Relaxed crystal structures

CaBr2 (R-3m), relaxed in r2SCAN+rVV10:
{"group": "R-3m", "cell": {"a": 4.232, "c": 18.688}, "sites": [["Ca", "3a", 0, 0, 0], ["Br", "6c", 0, 0, 0.2502]]}

BaC2 (R-3m), relaxed in r2SCAN+rVV10:
{"group": "R-3m", "cell": {"a": 4.42, "c": 12.496}, "sites": [["Ba", "3a", 0, 0, 0], ["C", "6c", 0, 0, 0.4498]]}

CaCl2 (R-3m), relaxed in r2SCAN+rVV10:
{"group": "R-3m", "cell": {"a": 4.106, "c": 16.805}, "sites": [["Ca", "3a", 0, 0, 0], ["Cl", "6c", 0, 0, 0.2512]]}
